Relaxed structures from a DFT study of an adlayer of NO on Si-terminated C54-TiSi2(111)

They can include metastable forms and reference structures, such as a clean host or a free molecule. Learned potentials proposed many of the starting structures, and made any amorphous part.

A slab (N12O12Si48Ti24), relaxed in rev-vdW-DF2 with the first 30 atoms held:
96
Lattice="11.8869 0 0 -3.2621 11.4608 0 0 0 22.5" pbc="T T F"
Si 0.07 2.651 6
Si 6.014 2.651 6
Si 2.945 6.471 6
Si 8.889 6.471 6
Si -0.123 10.292 6
Si 5.82 10.292 6
Si 3.042 1.896 6.934
Si 8.986 1.896 6.934
Si -0.026 5.716 6.934
Si 5.917 5.716 6.934
Si 2.849 9.536 6.934
Si 8.792 9.536 6.934
Ti 5.072 0.384 7.256
Ti 11.016 0.384 7.256
Ti 2.004 4.204 7.256
Ti 7.947 4.204 7.256
Ti -1.065 8.024 7.256
Ti 4.879 8.024 7.256
Ti -0.968 3.448 8.19
Ti 4.975 3.448 8.19
Ti 1.907 7.269 8.19
Ti 7.85 7.269 8.19
Ti -1.162 11.089 8.19
Ti 4.782 11.089 8.19
Si 1.062 1.936 8.512
Si 7.005 1.936 8.512
Si 3.937 5.757 8.512
Si 9.88 5.757 8.512
Si 0.868 9.577 8.512
Si 6.812 9.577 8.512
Si 4.007 1.201 9.425
Si 0.938 5.039 9.428
Si 6.851 5.021 9.442
Si -2.127 8.811 9.419
Si 9.938 1.202 9.455
Si 3.779 8.835 9.463
Si 8.624 11.061 9.631
Si 2.86 3.419 9.678
Si 8.839 3.423 9.714
Si 5.786 7.282 9.683
Si 2.791 11.078 9.737
Si -0.104 7.299 9.823
Si 5.881 2.636 10.495
Si 5.594 10.317 10.483
Si -0.069 2.731 10.641
Si 2.82 6.481 10.59
Si -0.201 10.332 10.597
Si 8.784 6.576 10.671
Ti 1.895 1.102 10.922
Ti -1.117 5.026 10.996
Ti 7.667 8.804 10.987
Ti 4.82 4.941 11.122
Ti 7.93 1.2 11.22
Ti 1.831 8.793 11.336
Ti 4.91 0.338 11.832
Ti 11.012 0.501 11.835
Ti 4.794 8.088 11.862
Si -2.257 10.221 11.946
Ti 2.15 4.222 11.985
Ti 7.852 4.271 12.01
Si 6.749 6.501 12.092
Si 0.853 6.318 12.23
Ti -1.271 7.973 12.209
N 4.23 3.537 12.622
N 9.767 4.3 12.725
N 6.573 8.951 12.746
N 9.252 0.639 12.837
N 0.937 1.017 12.793
Si 3.192 2.101 12.771
N 6.392 1.209 12.922
Si 5.532 10.399 12.928
N 3.067 8.036 13.008
N 0.493 8.869 12.977
Si 10.381 2.743 13.097
Si 5.79 2.872 13.075
O 6.233 7.664 13.399
Si 3.186 10.33 13.362
O -2.794 11.21 13.361
Si 3.164 6.257 13.471
O 0.369 7.489 13.492
N 0.666 11.321 13.521
Si 0.787 2.66 13.607
Si 10.246 5.749 13.583
N 9.408 8.316 13.626
N 7.107 3.959 13.656
O 9.317 1.666 13.91
O 3.654 1.184 14.141
O 6.628 0.387 14.155
O 2.965 8.902 14.247
Si 0.08 9.925 14.43
O 6.254 3.463 14.623
O 8.723 8.547 14.557
O 3.781 5.842 14.82
O -1.259 5.607 15.07
N 0.847 2.441 15.491
O 1.006 1.404 16.047

A slab (N12O12Si48Ti24), relaxed in rev-vdW-DF2 with the first 30 atoms held:
96
Lattice="11.8869 0 0 -3.2621 11.4608 0 0 0 22.5" pbc="T T F"
Si 0.07 2.651 6
Si 6.014 2.651 6
Si 2.945 6.471 6
Si 8.889 6.471 6
Si -0.123 10.292 6
Si 5.82 10.292 6
Si 3.042 1.896 6.934
Si 8.986 1.896 6.934
Si -0.026 5.716 6.934
Si 5.917 5.716 6.934
Si 2.849 9.536 6.934
Si 8.792 9.536 6.934
Ti 5.072 0.384 7.256
Ti 11.016 0.384 7.256
Ti 2.004 4.204 7.256
Ti 7.947 4.204 7.256
Ti -1.065 8.024 7.256
Ti 4.879 8.024 7.256
Ti -0.968 3.448 8.19
Ti 4.975 3.448 8.19
Ti 1.907 7.269 8.19
Ti 7.85 7.269 8.19
Ti -1.162 11.089 8.19
Ti 4.782 11.089 8.19
Si 1.062 1.936 8.512
Si 7.005 1.936 8.512
Si 3.937 5.757 8.512
Si 9.88 5.757 8.512
Si 0.868 9.577 8.512
Si 6.812 9.577 8.512
Si 9.949 1.208 9.408
Si 0.915 5.03 9.41
Si 6.836 5.027 9.411
Si 3.793 8.857 9.441
Si 3.978 1.191 9.465
Si -2.102 8.847 9.475
Si 2.879 3.401 9.69
Si 8.843 3.425 9.708
Si -0.13 7.282 9.694
Si 5.801 7.301 9.688
Si 8.654 11.042 9.726
Si 2.709 11.106 9.736
Si 5.815 2.663 10.511
Si 2.789 6.483 10.468
Si 8.739 6.472 10.481
Si -0.127 2.733 10.639
Si -0.228 10.37 10.611
Si 5.699 10.413 10.71
Ti 1.865 1.188 10.991
Ti -1.115 5.005 11.034
Ti 7.929 1.248 11.11
Ti 4.823 5.008 11.064
Ti 1.827 8.733 11.209
Ti 7.743 8.737 11.158
Ti 10.935 0.459 11.874
Ti -1.196 8.015 11.922
Ti 4.873 8.045 11.928
Ti 4.883 0.531 12.015
Ti 1.967 4.243 12.026
Ti 7.735 4.205 12.02
Si 6.807 6.421 12.19
Si 0.8 6.454 12.168
Si 3.662 10.305 12.232
Si 9.925 2.822 12.339
N 6.728 1.271 12.752
N 9.753 4.55 12.758
N 8.956 7.559 12.754
N 0.465 8.918 12.825
N 4.117 4.006 12.93
N 3.019 7.952 12.878
N 6.534 8.842 12.872
Si -2.574 10.226 12.944
Si 3.204 2.235 12.975
Si 5.623 2.757 13.019
Si 3.381 6.18 12.971
Si -0.299 10.463 13.269
O 6.578 0.032 13.464
N 1.314 3.621 13.548
O 6.227 7.521 13.496
O 0.242 7.587 13.47
O 3.827 9.012 13.514
N 7.023 3.762 13.634
Si 0.095 1.635 13.743
Si 9.014 5.893 13.651
O -2.307 8.641 13.656
Si 6.295 10.41 13.686
N 3.946 0.265 13.93
N 7.984 10.974 13.909
O 3.976 5.044 14.086
O 3.075 1.388 14.432
O 0.701 2.996 14.566
O 6.202 3.234 14.595
O 11.58 0.532 14.948
O 9.06 6.025 15.177
N 5.783 9.894 15.466
O 5.458 10.589 16.36

A slab (N14O14Si48Ti24), relaxed in rev-vdW-DF2 with the first 30 atoms held:
100
Lattice="11.8869 0 0 -3.2621 11.4608 0 0 0 22.5" pbc="T T F"
Si 0.07 2.651 6
Si 6.014 2.651 6
Si 2.945 6.471 6
Si 8.889 6.471 6
Si -0.123 10.292 6
Si 5.82 10.292 6
Si 3.042 1.896 6.934
Si 8.986 1.896 6.934
Si -0.026 5.716 6.934
Si 5.917 5.716 6.934
Si 2.849 9.536 6.934
Si 8.792 9.536 6.934
Ti 5.072 0.384 7.256
Ti 11.016 0.384 7.256
Ti 2.004 4.204 7.256
Ti 7.947 4.204 7.256
Ti -1.065 8.024 7.256
Ti 4.879 8.024 7.256
Ti -0.968 3.448 8.19
Ti 4.975 3.448 8.19
Ti 1.907 7.269 8.19
Ti 7.85 7.269 8.19
Ti -1.162 11.089 8.19
Ti 4.782 11.089 8.19
Si 1.062 1.936 8.512
Si 7.005 1.936 8.512
Si 3.937 5.757 8.512
Si 9.88 5.757 8.512
Si 0.868 9.577 8.512
Si 6.812 9.577 8.512
Si 4.019 1.23 9.43
Si 9.914 1.212 9.406
Si 0.889 5.032 9.426
Si 6.84 5.044 9.404
Si -2.132 8.864 9.416
Si 3.794 8.826 9.474
Si 8.641 11.077 9.624
Si 2.885 3.424 9.704
Si 8.829 3.481 9.687
Si 5.795 7.302 9.733
Si 2.748 11.076 9.714
Si -0.16 7.315 9.792
Si 2.701 6.401 10.516
Si 8.799 6.654 10.545
Si 5.676 10.307 10.493
Si 5.919 2.625 10.586
Si -0.193 10.383 10.561
Si -0.031 2.77 10.703
Ti 1.935 1.177 10.964
Ti -1.193 5.038 11.027
Ti 7.716 8.864 11.022
Ti 4.857 4.98 11.069
Ti 7.99 1.011 11.303
Ti 1.815 8.764 11.274
Ti 10.989 0.466 11.8
Ti 4.888 0.4 11.877
Ti 1.938 4.234 12.005
Ti 4.885 8.316 11.961
Si 9.837 2.69 12.141
Ti 7.713 4.147 12.077
Si 0.709 6.41 12.089
Si 6.873 6.526 12.153
Ti -1.329 8.072 12.225
Si -2.213 10.43 12.221
N 3.872 3.883 12.776
N 9.738 4.281 12.829
Si 3.663 6.174 12.834
N 3.028 7.826 12.842
N 6.599 9.017 12.822
N 9.316 0.287 12.902
N 6.731 0.835 12.938
Si 3.387 2.1 12.906
N 0.513 8.822 12.944
Si 9.229 6.061 13.04
Si 3.24 10.226 13.036
Si 5.888 2.368 13.069
Si 0.971 1.646 13.286
O 6.296 7.649 13.432
O 10.001 1.52 13.471
O 0.293 7.466 13.474
N 0.864 3.383 13.634
N 8.527 10.942 13.571
N 6.927 3.715 13.662
N 9.311 8.068 13.693
N 4.08 0.042 13.761
O 3.151 4.848 13.787
O 3.66 8.751 13.839
Si -0.293 10.176 13.764
Si 6.848 10.419 13.851
O 3.74 11.401 14.115
O 9.77 5.007 14.234
O 3.504 1.256 14.421
O 0.505 0.51 14.478
O 6.112 3.075 14.614
O 8.57 8.212 14.647
O 0.545 4.003 14.662
N -0.913 9.257 15.198
N 6.027 10.08 15.527
O -1.752 9.48 16.014
O 6.557 10.37 16.561

A slab (N14O14Si48Ti24), relaxed in rev-vdW-DF2 with the first 30 atoms held:
100
Lattice="11.8869 0 0 -3.2621 11.4608 0 0 0 22.5" pbc="T T F"
Si 0.07 2.651 6
Si 6.014 2.651 6
Si 2.945 6.471 6
Si 8.889 6.471 6
Si -0.123 10.292 6
Si 5.82 10.292 6
Si 3.042 1.896 6.934
Si 8.986 1.896 6.934
Si -0.026 5.716 6.934
Si 5.917 5.716 6.934
Si 2.849 9.536 6.934
Si 8.792 9.536 6.934
Ti 5.072 0.384 7.256
Ti 11.016 0.384 7.256
Ti 2.004 4.204 7.256
Ti 7.947 4.204 7.256
Ti -1.065 8.024 7.256
Ti 4.879 8.024 7.256
Ti -0.968 3.448 8.19
Ti 4.975 3.448 8.19
Ti 1.907 7.269 8.19
Ti 7.85 7.269 8.19
Ti -1.162 11.089 8.19
Ti 4.782 11.089 8.19
Si 1.062 1.936 8.512
Si 7.005 1.936 8.512
Si 3.937 5.757 8.512
Si 9.88 5.757 8.512
Si 0.868 9.577 8.512
Si 6.812 9.577 8.512
Si 4.027 1.243 9.436
Si 9.909 1.205 9.409
Si 6.806 5.024 9.431
Si 0.891 5.051 9.422
Si -2.112 8.841 9.432
Si 3.767 8.84 9.457
Si 8.658 11.063 9.624
Si 2.89 3.433 9.712
Si 8.843 3.52 9.697
Si 5.782 7.33 9.704
Si 2.775 11.075 9.716
Si -0.137 7.303 9.79
Si 2.74 6.471 10.539
Si 5.647 10.287 10.493
Si -0.039 2.706 10.63
Si 5.949 2.672 10.583
Si -0.2 10.376 10.574
Si 8.809 6.59 10.684
Ti 7.706 8.844 11.029
Ti 1.989 1.185 11.067
Ti -1.126 5.012 11.051
Ti 4.76 4.987 11.124
Ti 7.959 1.035 11.313
Ti 1.861 8.807 11.315
Ti 4.942 0.427 11.801
Ti 10.938 0.429 11.772
Ti 4.816 8.204 11.89
Ti 1.843 4.15 11.999
Si 6.709 6.519 12.027
Si 9.859 2.697 12.06
Ti 7.792 4.231 12.087
Ti -1.278 8.089 12.094
Si 0.759 6.396 12.214
Si -2.29 10.396 12.201
N 3.769 3.999 12.791
N 9.82 4.242 12.845
N 6.5 8.984 12.807
N 9.266 0.293 12.887
N 6.699 0.865 12.948
N 0.504 8.873 12.923
Si 3.496 2.137 12.957
Si 5.98 2.461 13.014
Si 3.121 6.275 12.997
N 3.13 8.072 13.043
Si 0.939 1.68 13.288
O 9.978 1.521 13.414
O 6.223 7.619 13.39
O 0.252 7.549 13.495
N 9.303 7.832 13.474
N 0.799 3.367 13.585
Si -0.38 10.252 13.62
Si 2.578 10.384 13.592
N 8.466 10.935 13.565
N 6.967 3.872 13.664
Si 6.771 10.407 13.812
N 0.968 11.365 13.812
O 3.812 5.056 13.966
O 6.953 0.046 14.152
O 2.972 8.895 14.286
Si 10.473 4.703 14.355
O 8.571 7.777 14.388
O 0.404 0.549 14.459
O 3.811 1.21 14.46
O 6.128 3.204 14.556
O 0.066 3.988 14.63
N -1.216 9.293 14.877
O 9.837 5.555 15.445
N 6.015 10.048 15.513
O -2.09 9.416 15.673
O 6.605 10.303 16.524

A slab (N14O14Si48Ti24), relaxed in rev-vdW-DF2 with the first 30 atoms held:
100
Lattice="11.8869 0 0 -3.2621 11.4608 0 0 0 22.5" pbc="T T F"
Si 0.07 2.651 6
Si 6.014 2.651 6
Si 2.945 6.471 6
Si 8.889 6.471 6
Si -0.123 10.292 6
Si 5.82 10.292 6
Si 3.042 1.896 6.934
Si 8.986 1.896 6.934
Si -0.026 5.716 6.934
Si 5.917 5.716 6.934
Si 2.849 9.536 6.934
Si 8.792 9.536 6.934
Ti 5.072 0.384 7.256
Ti 11.016 0.384 7.256
Ti 2.004 4.204 7.256
Ti 7.947 4.204 7.256
Ti -1.065 8.024 7.256
Ti 4.879 8.024 7.256
Ti -0.968 3.448 8.19
Ti 4.975 3.448 8.19
Ti 1.907 7.269 8.19
Ti 7.85 7.269 8.19
Ti -1.162 11.089 8.19
Ti 4.782 11.089 8.19
Si 1.062 1.936 8.512
Si 7.005 1.936 8.512
Si 3.937 5.757 8.512
Si 9.88 5.757 8.512
Si 0.868 9.577 8.512
Si 6.812 9.577 8.512
Si 3.73 8.914 9.299
Si 0.919 5.003 9.38
Si 6.844 5.062 9.416
Si 3.988 1.174 9.453
Si 9.898 1.232 9.473
Si -2.159 8.852 9.455
Si 2.863 3.392 9.638
Si 8.822 3.515 9.688
Si -0.183 7.265 9.714
Si 8.632 11.07 9.683
Si 2.844 11.106 9.823
Si 5.794 7.362 9.873
Si 5.9 2.571 10.461
Si 2.746 6.46 10.5
Si 8.852 6.61 10.548
Si 5.668 10.374 10.504
Si -0.288 10.339 10.595
Si -0.073 2.751 10.696
Ti 1.881 1.153 10.973
Ti 4.823 4.806 10.997
Ti -1.064 5.05 11.016
Ti 1.675 8.686 11.107
Ti 7.669 8.882 11.245
Ti 7.957 1.077 11.462
N 3.344 7.85 11.807
Ti 4.917 0.379 11.92
Ti 11.063 0.533 11.89
Ti 2.058 4.178 11.938
Ti -1.236 8.126 11.918
Ti 7.801 4.39 12.102
Si 9.822 2.883 12.219
Si 6.33 6.549 12.237
Si 0.904 6.351 12.331
Si -2.146 10.428 12.464
N 4.06 3.77 12.582
Ti 4.762 9.027 12.616
N 9.868 4.584 12.701
Si 3.78 6.378 12.708
Si 3.37 2.122 12.788
Si 5.676 2.712 12.859
N 0.537 8.61 12.92
N 6.647 9.32 12.924
N 6.539 1.141 12.969
N 9.365 0.572 13.057
Si 8.601 7.049 13.125
O 2.295 5.931 13.382
O 10.171 1.763 13.507
N 0.804 3.504 13.511
O 5.135 7.105 13.483
O 0.006 7.33 13.457
Si 1.177 1.704 13.604
N 6.874 3.885 13.587
O 8.989 5.401 13.573
O 3.971 10.129 13.747
N 1.383 11.017 13.671
Si -0.012 10.07 13.76
N 8.531 11.021 13.752
Si 6.828 10.635 13.996
O 2.694 1.884 14.303
Si 3.008 11.42 14.299
O 0.183 4.16 14.359
O 6 3.358 14.474
O 0.45 0.582 14.64
N 8.739 7.669 14.884
N -1.106 9.317 15.05
O 8.115 8.521 15.449
O 6.511 0.338 15.779
N 6.375 10.862 15.895
O -1.677 9.814 15.969
O 5.363 10.408 16.297

A slab (N14O14Si48Ti24), relaxed in rev-vdW-DF2 with the first 30 atoms held:
100
Lattice="11.8869 0 0 -3.2621 11.4608 0 0 0 22.5" pbc="T T F"
Si 0.07 2.651 6
Si 6.014 2.651 6
Si 2.945 6.471 6
Si 8.889 6.471 6
Si -0.123 10.292 6
Si 5.82 10.292 6
Si 3.042 1.896 6.934
Si 8.986 1.896 6.934
Si -0.026 5.716 6.934
Si 5.917 5.716 6.934
Si 2.849 9.536 6.934
Si 8.792 9.536 6.934
Ti 5.072 0.384 7.256
Ti 11.016 0.384 7.256
Ti 2.004 4.204 7.256
Ti 7.947 4.204 7.256
Ti -1.065 8.024 7.256
Ti 4.879 8.024 7.256
Ti -0.968 3.448 8.19
Ti 4.975 3.448 8.19
Ti 1.907 7.269 8.19
Ti 7.85 7.269 8.19
Ti -1.162 11.089 8.19
Ti 4.782 11.089 8.19
Si 1.062 1.936 8.512
Si 7.005 1.936 8.512
Si 3.937 5.757 8.512
Si 9.88 5.757 8.512
Si 0.868 9.577 8.512
Si 6.812 9.577 8.512
Si 4.006 1.22 9.434
Si 9.949 1.22 9.433
Si 0.905 5.045 9.393
Si 6.849 5.045 9.393
Si -2.179 8.86 9.412
Si 3.764 8.86 9.411
Si -0.206 7.297 9.639
Si 5.738 7.297 9.639
Si 2.698 11.07 9.645
Si 8.642 11.07 9.645
Si 2.907 3.459 9.766
Si 8.85 3.459 9.765
Si -0.339 10.225 10.481
Si 5.604 10.225 10.481
Si 0.072 2.722 10.631
Si 6.017 2.723 10.632
Si 2.834 6.564 10.608
Si 8.777 6.564 10.608
Ti 2.026 1.078 11.109
Ti 7.97 1.078 11.109
Ti -1.105 4.941 11.061
Ti 4.838 4.941 11.06
Ti 1.766 8.841 11.058
Ti 7.71 8.841 11.057
Ti 5.175 0.314 11.906
Ti 11.117 0.314 11.906
Si 0.719 6.565 11.971
Si 6.662 6.566 11.971
Ti -1.202 8.083 11.958
Ti 4.741 8.083 11.958
Si 3.997 2.491 12.184
Si 9.939 2.491 12.185
Ti 2.035 4.267 12.204
Ti 7.978 4.267 12.203
N 1.512 9.982 12.749
N 7.455 9.981 12.749
N -2.12 11.332 12.682
N 3.825 11.332 12.683
Si -0.234 10.486 12.892
Si 5.709 10.485 12.892
N 4.028 4.762 12.981
N 9.971 4.761 12.981
Si 0.383 2.445 13.127
Si 6.329 2.443 13.127
Si 3.447 6.413 13.218
Si 9.39 6.413 13.217
N 1.705 6.025 13.374
N 7.648 6.025 13.374
Si 3.116 9.653 13.381
Si 9.06 9.654 13.381
O 3.514 3.523 13.562
O 9.455 3.523 13.562
N -0.337 7.994 13.633
N 5.607 7.994 13.632
O 0.397 0.806 13.678
O 6.343 0.804 13.679
O 1.312 4.853 14.002
O 7.255 4.853 14.002
N 3.181 0.325 14.324
N 9.126 0.321 14.325
O 0.184 7.932 14.682
O 6.128 7.932 14.681
O -2.516 9.477 14.892
O 3.427 9.474 14.891
O 3.975 0.22 15.202
O 9.92 0.213 15.203
N -0.126 2.984 15.2
N 5.827 2.982 15.204
O 0.74 2.763 15.935
O 6.7 2.774 15.932

A slab (N14O14Si48Ti24, net moment 1.6 μB), relaxed in rev-vdW-DF2 with the first 30 atoms held:
100
Lattice="11.8869 0 0 -3.2621 11.4608 0 0 0 22.5" pbc="T T F"
Si 0.07 2.651 6
Si 6.014 2.651 6
Si 2.945 6.471 6
Si 8.889 6.471 6
Si -0.123 10.292 6
Si 5.82 10.292 6
Si 3.042 1.896 6.934
Si 8.986 1.896 6.934
Si -0.026 5.716 6.934
Si 5.917 5.716 6.934
Si 2.849 9.536 6.934
Si 8.792 9.536 6.934
Ti 5.072 0.384 7.256
Ti 11.016 0.384 7.256
Ti 2.004 4.204 7.256
Ti 7.947 4.204 7.256
Ti -1.065 8.024 7.256
Ti 4.879 8.024 7.256
Ti -0.968 3.448 8.19
Ti 4.975 3.448 8.19
Ti 1.907 7.269 8.19
Ti 7.85 7.269 8.19
Ti -1.162 11.089 8.19
Ti 4.782 11.089 8.19
Si 1.062 1.936 8.512
Si 7.005 1.936 8.512
Si 3.937 5.757 8.512
Si 9.88 5.757 8.512
Si 0.868 9.577 8.512
Si 6.812 9.577 8.512
Si 4.016 1.226 9.431
Si 9.921 1.195 9.423
Si 0.901 5.032 9.422
Si 6.823 5.039 9.424
Si -2.127 8.851 9.427
Si 3.786 8.842 9.489
Si 8.654 11.073 9.644
Si 2.895 3.429 9.72
Si 8.829 3.476 9.683
Si 5.795 7.307 9.743
Si 2.768 11.066 9.697
Si -0.142 7.3 9.762
Si 2.718 6.436 10.511
Si 8.766 6.619 10.518
Si 5.684 10.297 10.501
Si 5.912 2.633 10.579
Si -0.218 10.342 10.573
Si -0.013 2.773 10.718
Ti 1.947 1.162 11.008
Ti -1.182 5.039 11.01
Ti 4.834 4.999 11.121
Ti 7.748 8.848 11.061
Ti 7.965 1.006 11.314
Ti 1.825 8.763 11.308
Ti 4.923 0.384 11.776
Ti 11.018 0.479 11.827
Ti 4.879 8.266 11.921
Ti 1.974 4.208 12.03
Si 9.841 2.707 12.144
Ti 7.724 4.156 12.062
Si 0.737 6.368 12.116
Ti -1.283 8.04 12.068
Si 6.836 6.514 12.192
Si -2.181 10.432 12.321
N 3.912 3.824 12.849
N 9.756 4.31 12.812
N 6.531 9.02 12.833
N 9.293 0.311 12.894
N 6.671 0.804 12.917
Si 3.47 6.222 12.87
Si 3.397 2.008 13.005
Si 9.208 6.103 12.984
N 3.073 7.955 12.973
N 0.484 8.773 12.996
Si 5.879 2.378 13.058
Si 1.004 1.633 13.394
O 9.991 1.541 13.47
O 0.256 7.416 13.485
O 6.256 7.664 13.471
N 9.352 8.025 13.537
Si 2.574 10.261 13.527
N 8.478 10.926 13.617
N 0.887 3.369 13.681
N 6.982 3.684 13.652
N 0.983 11.221 13.743
O 3.229 4.808 13.843
Si 6.786 10.437 13.834
Si -0.375 10.089 13.855
O 3.676 11.4 14.083
O 9.763 5.077 14.193
O 3.055 8.775 14.21
O 3.905 1.062 14.443
O 0.424 0.496 14.54
O 6.184 3.055 14.608
O 0.519 4.09 14.619
O 8.776 8.224 14.605
N 6.104 10.129 15.496
N -0.55 9.694 15.556
O -1.397 9.571 16.406
O 6.675 10.408 16.526

A slab (N18O18Si48Ti24), relaxed in rev-vdW-DF2 with the first 30 atoms held:
108
Lattice="11.8869 0 0 -3.2621 11.4608 0 0 0 22.5" pbc="T T F"
Si 0.07 2.651 6
Si 6.014 2.651 6
Si 2.945 6.471 6
Si 8.889 6.471 6
Si -0.123 10.292 6
Si 5.82 10.292 6
Si 3.042 1.896 6.934
Si 8.986 1.896 6.934
Si -0.026 5.716 6.934
Si 5.917 5.716 6.934
Si 2.849 9.536 6.934
Si 8.792 9.536 6.934
Ti 5.072 0.384 7.256
Ti 11.016 0.384 7.256
Ti 2.004 4.204 7.256
Ti 7.947 4.204 7.256
Ti -1.065 8.024 7.256
Ti 4.879 8.024 7.256
Ti -0.968 3.448 8.19
Ti 4.975 3.448 8.19
Ti 1.907 7.269 8.19
Ti 7.85 7.269 8.19
Ti -1.162 11.089 8.19
Ti 4.782 11.089 8.19
Si 1.062 1.936 8.512
Si 7.005 1.936 8.512
Si 3.937 5.757 8.512
Si 9.88 5.757 8.512
Si 0.868 9.577 8.512
Si 6.812 9.577 8.512
Si 4.027 1.218 9.447
Si 9.971 1.218 9.447
Si 0.936 5.017 9.399
Si 6.879 5.016 9.399
Si -2.144 8.865 9.421
Si 3.8 8.865 9.422
Si -0.177 7.282 9.584
Si 5.766 7.282 9.584
Si 2.661 11.023 9.599
Si 8.604 11.023 9.599
Si 2.921 3.458 9.724
Si 8.865 3.458 9.725
Si 2.839 6.571 10.604
Si 8.782 6.571 10.604
Si -0.315 10.236 10.622
Si 5.628 10.236 10.621
Si -0.033 2.668 10.722
Si 5.91 2.667 10.721
Ti -1.105 5.009 10.966
Ti 4.839 5.009 10.966
Ti 1.812 8.865 11.139
Ti 7.756 8.864 11.138
Ti 2.179 1.224 11.278
Ti 8.12 1.222 11.275
Ti 10.963 0.343 11.849
Ti -1.226 7.934 11.84
Ti 4.718 7.933 11.84
Ti 5.02 0.345 11.85
Si 0.774 6.556 11.953
Si 6.717 6.555 11.953
Ti 2.025 4.297 12.053
Ti 7.97 4.297 12.055
N 0.965 0.011 12.354
N 6.908 0.008 12.352
N 3.982 4.468 12.794
N 9.928 4.473 12.796
N 3.383 0.856 13.003
N 9.326 0.858 12.998
Si 4.744 2.943 13.012
Si 10.693 2.949 13.008
N 1.509 9.932 12.97
N 7.451 9.934 12.969
Si -1.995 9.889 13.084
Si 3.951 9.889 13.086
N 1.736 5.95 13.322
N 7.68 5.951 13.322
O 0.384 0.828 13.487
O 6.328 0.827 13.486
N -0.465 7.793 13.531
N 5.479 7.794 13.531
Si 0.975 2.501 13.6
Si 6.916 2.501 13.6
Si 3.342 6.669 13.712
Si 9.285 6.672 13.713
Si 0.121 10.696 13.819
Si 6.065 10.7 13.819
O 9.692 1.951 13.949
O 1.331 4.722 13.882
O 7.276 4.723 13.884
O 3.748 1.946 13.96
O 4.149 5.24 14.076
O 10.093 5.244 14.079
O 2.573 9.736 14.059
O 8.515 9.736 14.058
O 0.035 7.836 14.623
O 5.979 7.838 14.623
N 1.528 2.461 15.476
N 7.468 2.455 15.476
N 3.058 7.126 15.545
N 9.001 7.132 15.545
N 0.672 10.661 15.628
N 6.628 10.671 15.629
O 1.544 1.376 15.966
O 7.506 1.366 15.955
O 3.388 8.135 16.073
O 9.332 8.141 16.072
O 3.782 0.104 16.392
O 9.76 0.128 16.381

A slab (N18O18Si48Ti24), relaxed in rev-vdW-DF2 with the first 30 atoms held:
108
Lattice="11.8869 0 0 -3.2621 11.4608 0 0 0 22.5" pbc="T T F"
Si 0.07 2.651 6
Si 6.014 2.651 6
Si 2.945 6.471 6
Si 8.889 6.471 6
Si -0.123 10.292 6
Si 5.82 10.292 6
Si 3.042 1.896 6.934
Si 8.986 1.896 6.934
Si -0.026 5.716 6.934
Si 5.917 5.716 6.934
Si 2.849 9.536 6.934
Si 8.792 9.536 6.934
Ti 5.072 0.384 7.256
Ti 11.016 0.384 7.256
Ti 2.004 4.204 7.256
Ti 7.947 4.204 7.256
Ti -1.065 8.024 7.256
Ti 4.879 8.024 7.256
Ti -0.968 3.448 8.19
Ti 4.975 3.448 8.19
Ti 1.907 7.269 8.19
Ti 7.85 7.269 8.19
Ti -1.162 11.089 8.19
Ti 4.782 11.089 8.19
Si 1.062 1.936 8.512
Si 7.005 1.936 8.512
Si 3.937 5.757 8.512
Si 9.88 5.757 8.512
Si 0.868 9.577 8.512
Si 6.812 9.577 8.512
Si 4.031 1.214 9.442
Si 9.974 1.207 9.443
Si 0.922 5.04 9.407
Si 6.879 5.037 9.415
Si -2.139 8.86 9.434
Si 3.793 8.885 9.405
Si 2.874 3.447 9.644
Si 8.839 3.43 9.638
Si -0.169 7.298 9.584
Si 5.801 7.289 9.633
Si 8.621 11.033 9.651
Si 2.673 11.056 9.669
Si -0.038 2.664 10.605
Si 5.901 2.689 10.596
Si 8.769 6.536 10.63
Si 2.889 6.589 10.582
Si -0.298 10.235 10.626
Si 5.631 10.255 10.6
Ti 2.017 1.196 10.993
Ti 7.934 1.193 10.99
Ti -1.083 4.982 11.127
Ti 7.739 8.845 11.087
Ti 4.884 5.029 11.153
Ti 1.86 8.902 11.17
Ti -1.16 7.924 11.835
Ti 4.765 8.051 11.779
Ti 1.815 4.242 12.023
Ti 7.814 4.175 11.975
Si 0.88 6.614 11.958
Ti 5.017 0.348 12.092
Ti 11.016 0.275 12.058
Si 6.821 6.565 12.179
N 1.186 0.109 12.484
N 7.074 0.149 12.511
N 9.743 3.962 12.54
N 3.74 4.077 12.56
Si 9.584 2.222 12.785
Si 3.624 2.334 12.783
N 7.66 9.786 12.924
Si 0.245 2.49 13.138
Si 6.146 2.571 13.07
N 1.601 9.838 13.057
Si -1.788 9.938 13.101
Si 3.959 9.93 13.066
N 7.906 5.747 13.342
N 1.866 5.936 13.292
N 5.885 7.678 13.285
O 10.479 4.913 13.387
O 4.445 5.082 13.362
Si 3.529 6.586 13.442
Si 9.562 6.398 13.49
N -0.368 7.756 13.499
O 0.567 0.841 13.6
O 6.495 0.94 13.596
N 9.751 0.287 13.67
N 3.854 0.505 13.784
O 1.424 4.752 13.903
O 7.518 4.557 13.961
O 8.729 9.592 14.02
Si 6.218 10.007 14.029
O 2.697 9.704 14.155
Si 0.285 10.308 14.199
O 9.176 1.446 14.277
O 3.294 1.705 14.348
O 6.324 8.208 14.427
O 0.184 7.996 14.569
N 5.576 3.1 15.123
N -0.307 2.934 15.177
N 3.576 6.711 15.351
N 9.632 6.723 15.425
O -0.065 2.044 15.893
O 6.038 2.368 15.899
N 6.571 10.344 15.898
O 8.621 6.495 16.011
O 3.744 7.701 15.984
N 0.722 10.241 16.11
O 6.045 11.151 16.58
O 0.133 10.981 16.828
